Relaxed structures from a DFT study of SiIOH adsorbed on Ru/Si-terminated CsCl-type RuSi(110)

They can include metastable forms and reference structures, such as a clean host or a free molecule. Learned potentials proposed many of the starting structures, and made any amorphous part.

A slab (HIORu32Si33), relaxed in rev-vdW-DF2 with the first 32 atoms held:
68
Lattice="10.1525 0 0 -3.3842 9.5719 0 0 0 22.5" pbc="T T F"
Ru 0.846 1.196 6
Si 3.384 1.196 6
Ru 5.922 1.196 6
Si 8.46 1.196 6
Si 0 3.59 6
Ru 2.538 3.59 6
Si 5.076 3.59 6
Ru 7.614 3.59 6
Ru -0.846 5.982 6
Si 1.692 5.982 6
Ru 4.23 5.982 6
Si 6.768 5.982 6
Si -1.692 8.375 6
Ru 0.846 8.375 6
Si 3.384 8.375 6
Ru 5.922 8.375 6
Si 0 0 8.072
Ru 2.538 0 8.072
Si 5.076 0 8.072
Ru 7.614 0 8.072
Ru -0.846 2.393 8.072
Si 1.692 2.393 8.072
Ru 4.23 2.393 8.072
Si 6.768 2.393 8.072
Si -1.692 4.786 8.072
Ru 0.846 4.786 8.072
Si 3.384 4.786 8.072
Ru 5.922 4.786 8.072
Ru -2.538 7.179 8.072
Si 0 7.179 8.072
Ru 2.538 7.179 8.072
Si 5.076 7.179 8.072
Ru 0.883 1.167 10.136
Ru 5.926 1.191 10.087
Ru 2.532 3.592 10.087
Ru 7.616 3.592 10.083
Ru -0.87 5.999 10.119
Ru 4.232 5.985 10.083
Ru 0.807 8.401 10.135
Ru 5.946 8.358 10.119
Si 3.405 1.225 10.159
Si 8.454 1.199 10.184
Si -0.001 3.589 10.179
Si 5.076 3.589 10.165
Si 1.697 5.977 10.184
Si 6.76 5.971 10.192
Si -1.707 8.354 10.201
Si 3.384 8.374 10.179
Ru 4.235 2.4 12.112
Ru 9.3 2.407 12.12
Ru 0.843 4.774 12.128
Ru 5.904 4.76 12.114
Ru 2.553 7.178 12.121
Ru 4.22 9.565 12.128
Si 10.11 0.03 12.217
Si 8.453 4.76 12.249
Si 0.041 7.15 12.219
Si 5.054 7.163 12.249
Ru 7.604 7.164 12.218
Si 5.094 0.005 12.254
Si 1.691 2.413 12.252
Si 6.775 2.383 12.29
Si 3.373 4.79 12.29
Ru -0.848 9.567 12.258
Si -1.07 9.303 14.454
I -2.469 7.288 15.099
O 2.705 0.372 15.915
H 3.249 1.181 15.886

A slab (HIORu32Si33), relaxed in rev-vdW-DF2 with the first 32 atoms held:
68
Lattice="10.1525 0 0 -3.3842 9.5719 0 0 0 22.5" pbc="T T F"
Ru 0.846 1.196 6
Si 3.384 1.196 6
Ru 5.922 1.196 6
Si 8.46 1.196 6
Si 0 3.59 6
Ru 2.538 3.59 6
Si 5.076 3.59 6
Ru 7.614 3.59 6
Ru -0.846 5.982 6
Si 1.692 5.982 6
Ru 4.23 5.982 6
Si 6.768 5.982 6
Si -1.692 8.375 6
Ru 0.846 8.375 6
Si 3.384 8.375 6
Ru 5.922 8.375 6
Si 0 0 8.072
Ru 2.538 0 8.072
Si 5.076 0 8.072
Ru 7.614 0 8.072
Ru -0.846 2.393 8.072
Si 1.692 2.393 8.072
Ru 4.23 2.393 8.072
Si 6.768 2.393 8.072
Si -1.692 4.786 8.072
Ru 0.846 4.786 8.072
Si 3.384 4.786 8.072
Ru 5.922 4.786 8.072
Ru -2.538 7.179 8.072
Si 0 7.179 8.072
Ru 2.538 7.179 8.072
Si 5.076 7.179 8.072
Ru 0.807 1.222 10.135
Ru 5.946 1.179 10.119
Ru 2.542 3.584 10.087
Ru 7.652 3.56 10.136
Ru -0.853 5.984 10.087
Ru 4.232 5.985 10.083
Ru 0.847 8.377 10.083
Ru 5.898 8.392 10.119
Si 3.384 1.196 10.179
Si 8.445 1.175 10.201
Si 0.02 3.618 10.159
Si 5.069 3.592 10.184
Si 1.692 5.982 10.165
Si 6.767 5.982 10.179
Si -1.687 8.37 10.184
Si 3.376 8.364 10.192
Ru 4.22 2.386 12.128
Ru 0.851 4.793 12.113
Ru 5.916 4.799 12.12
Ru 2.52 7.153 12.114
Ru 7.611 7.168 12.128
Ru -0.831 9.571 12.121
Si 6.726 2.422 12.218
Si 5.069 7.153 12.249
Si -3.343 9.543 12.219
Si 1.67 9.556 12.249
Ru 4.22 9.557 12.218
Si 1.71 2.398 12.254
Ru 9.305 2.388 12.258
Si -1.693 4.805 12.252
Si 3.391 4.776 12.29
Si -0.011 7.183 12.29
Si 9.086 2.123 14.454
I 7.685 0.108 15.1
O -0.671 2.76 15.915
H -0.126 3.568 15.886

A slab (HIORu32Si33), relaxed in rev-vdW-DF2 with the first 32 atoms held:
68
Lattice="10.1525 0 0 -3.3842 9.5719 0 0 0 22.5" pbc="T T F"
Ru 0.846 1.196 6
Si 3.384 1.196 6
Ru 5.922 1.196 6
Si 8.46 1.196 6
Si 0 3.59 6
Ru 2.538 3.59 6
Si 5.076 3.59 6
Ru 7.614 3.59 6
Ru -0.846 5.982 6
Si 1.692 5.982 6
Ru 4.23 5.982 6
Si 6.768 5.982 6
Si -1.692 8.375 6
Ru 0.846 8.375 6
Si 3.384 8.375 6
Ru 5.922 8.375 6
Si 0 0 8.072
Ru 2.538 0 8.072
Si 5.076 0 8.072
Ru 7.614 0 8.072
Ru -0.846 2.393 8.072
Si 1.692 2.393 8.072
Ru 4.23 2.393 8.072
Si 6.768 2.393 8.072
Si -1.692 4.786 8.072
Ru 0.846 4.786 8.072
Si 3.384 4.786 8.072
Ru 5.922 4.786 8.072
Ru -2.538 7.179 8.072
Si 0 7.179 8.072
Ru 2.538 7.179 8.072
Si 5.076 7.179 8.072
Ru 0.847 1.199 10.082
Ru 5.916 1.199 10.087
Ru 2.514 3.606 10.119
Ru 7.616 3.591 10.082
Ru -0.822 5.965 10.119
Ru 4.191 6.008 10.135
Ru 0.883 8.346 10.135
Ru 5.926 8.37 10.087
Si 3.383 1.196 10.179
Si 8.46 1.196 10.165
Si -0.008 3.578 10.192
Si 5.081 3.584 10.184
Si 1.677 5.961 10.201
Si 6.769 5.981 10.179
Si -1.699 8.378 10.184
Si 3.404 8.404 10.159
Ru 2.532 0.013 12.12
Ru 7.619 0.007 12.112
Ru 4.227 2.381 12.128
Ru 9.288 2.367 12.114
Ru 5.937 4.785 12.12
Ru 7.605 7.172 12.128
Si 1.685 2.366 12.249
Ru 0.835 4.772 12.218
Si 3.426 4.756 12.218
Si 8.438 4.77 12.249
Si -0.041 7.208 12.218
Si 5.075 0.019 12.253
Si 6.757 2.396 12.289
Ru 2.536 7.175 12.258
Si 5.095 7.184 12.253
Si -3.377 9.562 12.29
Si 2.341 6.894 14.454
I 0.921 4.892 15.099
O 2.782 7.499 15.915
H 3.348 8.293 15.888

A slab (HIORu32Si33), relaxed in rev-vdW-DF2 with the first 32 atoms held:
68
Lattice="10.1525 0 0 -3.3842 9.5719 0 0 0 22.5" pbc="T T F"
Ru 0.846 1.196 6
Si 3.384 1.196 6
Ru 5.922 1.196 6
Si 8.46 1.196 6
Si 0 3.59 6
Ru 2.538 3.59 6
Si 5.076 3.59 6
Ru 7.614 3.59 6
Ru -0.846 5.982 6
Si 1.692 5.982 6
Ru 4.23 5.982 6
Si 6.768 5.982 6
Si -1.692 8.375 6
Ru 0.846 8.375 6
Si 3.384 8.375 6
Ru 5.922 8.375 6
Si 0 0 8.072
Ru 2.538 0 8.072
Si 5.076 0 8.072
Ru 7.614 0 8.072
Ru -0.846 2.393 8.072
Si 1.692 2.393 8.072
Ru 4.23 2.393 8.072
Si 6.768 2.393 8.072
Si -1.692 4.786 8.072
Ru 0.846 4.786 8.072
Si 3.384 4.786 8.072
Ru 5.922 4.786 8.072
Ru -2.538 7.179 8.072
Si 0 7.179 8.072
Ru 2.538 7.179 8.072
Si 5.076 7.179 8.072
Ru 0.861 1.183 10.112
Ru 5.91 1.209 10.11
Ru 2.555 3.58 10.112
Ru 7.611 3.591 10.089
Ru -0.849 5.985 10.089
Ru 4.232 5.982 10.089
Ru 0.83 8.383 10.11
Ru 5.924 8.374 10.089
Si 3.384 1.197 10.219
Si 8.461 1.197 10.181
Si -0.011 3.598 10.178
Si 5.097 3.619 10.154
Si 1.692 5.982 10.181
Si 6.769 5.982 10.187
Si -1.713 8.346 10.154
Si 3.395 8.367 10.177
Ru 9.286 2.399 12.124
Ru 0.833 4.803 12.124
Ru 5.914 4.779 12.124
Ru -2.534 7.188 12.125
Ru 2.547 7.158 12.124
Ru 4.253 9.57 12.124
Ru 2.554 0.014 12.207
Si 1.633 2.435 12.195
Ru 4.223 2.373 12.207
Si 1.753 9.529 12.182
Si 0.02 0.018 12.31
Si 6.754 2.383 12.309
Si 3.374 4.762 12.31
Si 8.456 4.789 12.274
Si 0.005 7.196 12.31
Si 5.08 7.176 12.268
Si 3.398 1.185 14.153
O 2.347 1.929 15.199
I 5.002 0.053 15.761
H 2.508 1.821 16.152
